Relaxed structures: Pm-3m KMgH3(110) on Pnma CaTiO3(001)

2 cells of KMgH3(110) on 1 of CaTiO3(001), with [1-10] along [100]; the film is strained by −3.1% and −4.1% in the plane and +1.1% along its normal. The learned potential PET-MAD placed the film on the substrate, for up to three pairs of terminations. DFT then relaxed up to 6 Å on each side of the interface, with the rest of the substrate held and the rest of the film rigid, and the same atoms of each slab alone.

The interface (14 Ca, 42 H, 14 K, 14 Mg, 42 O and 14 Ti atoms), relaxed in r2SCAN+rVV10:
140
Lattice="5.4441 0 0 0 7.62 0 0 0 51.2" pbc="T T F"
O 1.772 0.066 6.596
O 1.772 3.748 6.597
O 5.259 5.718 7.071
Ca 2.885 5.718 7.296
Ca 2.925 1.909 7.507
O 5.277 1.907 7.534
Ti 0.283 3.86 7.524
Ti 0.284 7.574 7.522
O 3.809 4.017 8.604
O 3.809 7.417 8.604
O 1.051 7.368 9.149
O 1.05 4.062 9.152
O 2.573 1.905 9.782
Ti 2.793 0.005 10.157
Ca 0.244 1.906 10.232
Ti 2.794 3.811 10.159
Ca 5.234 5.717 10.175
O 2.837 5.715 10.572
O 4.298 0.312 11.306
O 4.297 3.498 11.307
O 1.579 0.304 11.743
O 1.579 3.506 11.743
O 0.099 5.715 12.457
Ca 2.947 1.905 12.821
Ti 0 0 12.865
Ti 0 3.81 12.865
Ca 2.497 5.715 12.909
O 5.345 1.905 13.273
O 3.865 4.114 13.987
O 3.865 7.316 13.987
O 1.143 4.114 14.424
O 1.143 7.316 14.424
O 2.623 1.905 15.138
Ti 2.722 0 15.547
Ti 2.722 3.81 15.547
Ca 5.219 5.715 15.503
Ca 0.225 1.905 15.59
O 2.821 5.715 15.955
O 4.302 0.304 16.669
O 4.302 3.506 16.669
O 1.579 0.304 17.106
O 1.579 3.506 17.106
O 0.099 5.715 17.82
Ti 0 0 18.228
Ca 2.947 1.905 18.184
Ti 0 3.81 18.228
Ca 2.497 5.715 18.272
O 5.345 1.905 18.636
O 3.874 4.106 19.33
O 3.874 7.324 19.33
O 1.155 4.125 19.789
O 1.155 7.305 19.789
O 2.617 1.905 20.525
Ca 0.225 1.905 20.938
Ti 2.696 3.819 20.905
Ca 5.227 5.715 20.883
Ti 2.696 7.608 20.905
O 2.887 5.715 21.299
O 4.367 0.27 21.973
O 4.367 3.54 21.973
O 1.65 0.189 22.471
O 1.65 3.621 22.471
O 0.094 5.715 23.326
Ti 5.316 0.03 23.552
Ti 5.316 3.78 23.552
Ca 2.511 5.715 23.604
Ca 2.667 1.905 23.665
O 0.16 1.905 23.829
O 3.881 3.887 24.708
O 3.881 7.543 24.708
H 1.193 3.991 25.008
H 1.193 7.439 25.008
H 2.532 1.905 26.145
Mg 2.639 3.836 26.317
Mg 2.639 7.594 26.317
K 5.305 1.905 26.4
H 2.565 5.715 26.386
K 5.28 5.715 26.363
H 1.26 0.027 27.766
H 3.959 0.034 27.763
H 1.261 3.783 27.766
H 3.959 3.776 27.763
Mg 5.335 0.003 29.191
K 2.604 1.905 29.199
H 5.326 1.905 29.213
Mg 5.335 3.807 29.191
K 2.604 5.715 29.183
H 5.322 5.715 29.17
H 1.247 3.815 30.613
H 3.968 3.815 30.608
H 1.247 7.615 30.613
H 3.968 7.616 30.608
Mg 2.608 0 32.035
H 2.608 1.905 32.035
K 5.33 1.905 32.035
Mg 2.608 3.81 32.035
H 2.608 5.715 32.035
K 5.33 5.715 32.035
H 1.247 0 33.456
H 3.969 0 33.456
H 1.247 3.81 33.456
H 3.969 3.81 33.456
Mg 5.33 0 34.877
K 2.608 1.905 34.877
H 5.33 1.905 34.877
Mg 5.33 3.81 34.877
K 2.608 5.715 34.877
H 5.33 5.715 34.877
H 1.247 0 36.298
H 3.969 0 36.298
H 1.247 3.81 36.298
H 3.969 3.81 36.298
Mg 2.608 0 37.718
H 2.608 1.905 37.718
K 5.33 1.905 37.718
Mg 2.608 3.81 37.718
H 2.608 5.715 37.718
K 5.33 5.715 37.718
H 1.247 0 39.139
H 3.969 0 39.139
H 1.247 3.81 39.139
H 3.969 3.81 39.139
K 2.631 1.902 40.534
H 5.328 1.903 40.539
K 2.631 5.712 40.534
H 5.328 5.713 40.539
Mg 5.334 3.807 40.572
Mg 5.334 7.617 40.572
H 1.282 3.808 41.878
H 1.282 7.618 41.878
H 4.045 3.808 42.052
H 4.045 7.618 42.052
H 2.803 1.9 43.298
Mg 2.515 3.806 43.279
H 2.803 5.71 43.298
Mg 2.515 7.616 43.279
K 5.402 1.902 43.652
K 5.402 5.712 43.652
H 1.358 3.804 44.673
H 1.358 7.613 44.673

The strained slab of Pm-3m KMgH3(110) alone (42 H, 14 K and 14 Mg atoms), relaxed in r2SCAN+rVV10:
70
Lattice="5.4441 0 0 0 7.62 0 0 0 33.6" pbc="T T F"
H 1.338 3.808 7.008
H 1.335 7.618 7.01
K 5.408 1.904 8.021
K 5.408 5.712 8.019
H 2.804 1.904 8.334
H 2.804 5.714 8.334
Mg 2.512 3.809 8.392
Mg 2.512 7.619 8.392
H 4.056 0 9.591
H 4.056 3.809 9.591
H 1.29 0 9.797
H 1.289 3.81 9.796
Mg 5.342 0.001 11.102
K 2.637 1.905 11.143
H 5.34 1.906 11.12
Mg 5.342 3.811 11.102
K 2.637 5.716 11.144
H 5.34 5.715 11.119
H 1.25 0.002 12.545
H 3.971 0.002 12.515
H 1.25 3.812 12.545
H 3.971 3.812 12.515
Mg 2.615 0.003 13.951
H 2.615 1.907 13.951
K 5.337 1.907 13.951
Mg 2.615 3.812 13.951
H 2.615 5.718 13.951
K 5.337 5.718 13.951
H 1.254 0.003 15.372
H 3.976 0.003 15.372
H 1.254 3.812 15.372
H 3.976 3.812 15.372
Mg 5.337 0.003 16.793
K 2.615 1.907 16.793
H 5.337 1.907 16.793
Mg 5.337 3.812 16.793
K 2.615 5.718 16.793
H 5.337 5.718 16.793
H 1.254 0.003 18.213
H 3.976 0.003 18.213
H 1.254 3.812 18.213
H 3.976 3.812 18.213
Mg 2.615 0.003 19.634
H 2.615 1.907 19.634
K 5.337 1.907 19.634
Mg 2.615 3.812 19.634
H 2.615 5.718 19.634
K 5.337 5.718 19.634
H 1.254 0.003 21.055
H 3.976 0.003 21.055
H 1.254 3.812 21.055
H 3.976 3.812 21.055
K 2.638 1.905 22.45
K 2.638 5.715 22.45
Mg 5.34 0 22.488
H 5.335 1.905 22.455
Mg 5.34 3.81 22.488
H 5.335 5.715 22.455
H 1.288 0 23.794
H 1.288 3.81 23.794
H 4.052 0 23.968
H 4.052 3.81 23.968
H 2.809 1.903 25.214
Mg 2.521 3.808 25.195
H 2.809 5.713 25.214
Mg 2.521 7.619 25.195
K 5.408 1.905 25.568
K 5.408 5.715 25.568
H 1.364 3.806 26.589
H 1.364 7.616 26.589
